Computed properties of La4SeS3At4 (Cm)

La4SeS3At4 was built from LaSAt (R-3m; itself a constructed crystal) by replacing 25% of the S by Se in an ordered pattern.

The geometry is from r2SCAN+D3(BJ) (our DFT code, 620 eV cutoff) under symmetry constraints. Values from the hybrid HSE06+D3(BJ) (our DFT code) and rVV10 (our DFT code) follow a separate relaxation.

Computing times, on virtual CPUs of a shared AMD EPYC server
Method | k-points | One run
r2SCAN+D3(BJ) (our DFT code) | 5×3×5 | 2.6 min on 2 CPUs
rVV10 (our DFT code) | 5×3×5 | 2.1 min on 2 CPUs
r2SCAN+rVV10+SOC (our DFT code) | 5×3×5 | 2.1 min on 8 CPUs
DD-RSH-CAM (VASP) | 3×2×3 | not given
HSE06+D3(BJ) (our DFT code) | 3×2×3 | 2 min on 4 CPUs
One run is the wall time to compute the 12-atom cell from scratch, at fixed geometry with those k-points, plus any analysis of its bands, orbitals and charges, which differs between methods. One run of DD-RSH-CAM (VASP) leaves out the run for its permittivity. Semilocal runs correct the energies, forces and stresses of HSE06+D3(BJ) (our DFT code) for a coarse k-mesh, and a single run's time leaves them out.

The formation energy's elemental references include the S8 molecule. Spin-orbit coupling splits the 6p bands of At by 2 eV or more, so the gaps, masses and densities of states of a method without it are rough. HSE06+D3(BJ) (our DFT code): In tests on layered crystals, this functional made a layer's own lattice about 1% too small, and put the layers about 3% too close. The HSE06+D3(BJ) k-mesh is coarse, which can put its gap about 0.05 eV off.

data_La4SeS3At4
_symmetry_space_group_name_H-M 'Cm'
_symmetry_Int_Tables_number 8
_cell_length_a 22.738
_cell_length_b 4.77
_cell_length_c 8.274
_cell_angle_alpha 90
_cell_angle_beta 96.94
_cell_angle_gamma 90
loop_
_atom_site_label
_atom_site_fract_x
_atom_site_fract_y
_atom_site_fract_z
Se1 0.2978 0 0.1002
S1 0.7974 0 0.5988
S2 0.702 0 0.9
S3 0.2024 0 0.401
La1 0.1669 0 0.055
La2 0.6697 0 0.557
La3 0.8319 0 0.9365
La4 0.3312 0 0.4508
At1 0.075 0 0.6899
At2 0.5746 0 0.1933
At3 0.9246 0 0.3107
At4 0.4266 0 0.8069

Property | r2SCAN+D3(BJ) | HSE06+D3(BJ) | rVV10
Band gap (eV) | 2.52 | 2.96 | 2.05
Formation energy (eV/atom) | −2.239 | −2.222 | −1.954
Volume per atom (Å³) | 37.12 | 34.93 | 37.38
Bulk modulus (GPa) | n/a | 31 | 27

In r2SCAN+D3(BJ) the gap is indirect; the valence edge is mainly At p and S p; the conduction edge is mainly La d and La f.

At 0 K, r2SCAN+D3(BJ) finds no imaginary vibration at the zone centre. Its r2SCAN+D3(BJ) energy of mixing from LaSAt and LaSeAt in the R-3m structure is +5 meV/atom.